Relaxed crystal structures

Ti2Cu3 (P4/nmm), relaxed in PBEsol:
{"group": "P4/nmm", "origin": 2, "cell": {"a": 3.107, "c": 13.774}, "sites": [["Ti", "2c", 0.25, 0.25, 0.0608], ["Ti", "2c", 0.25, 0.25, 0.6458], ["Cu", "2c", 0.25, 0.25, 0.2554], ["Cu", "2c", 0.25, 0.25, 0.4553], ["Cu", "2c", 0.25, 0.25, 0.8361]]}
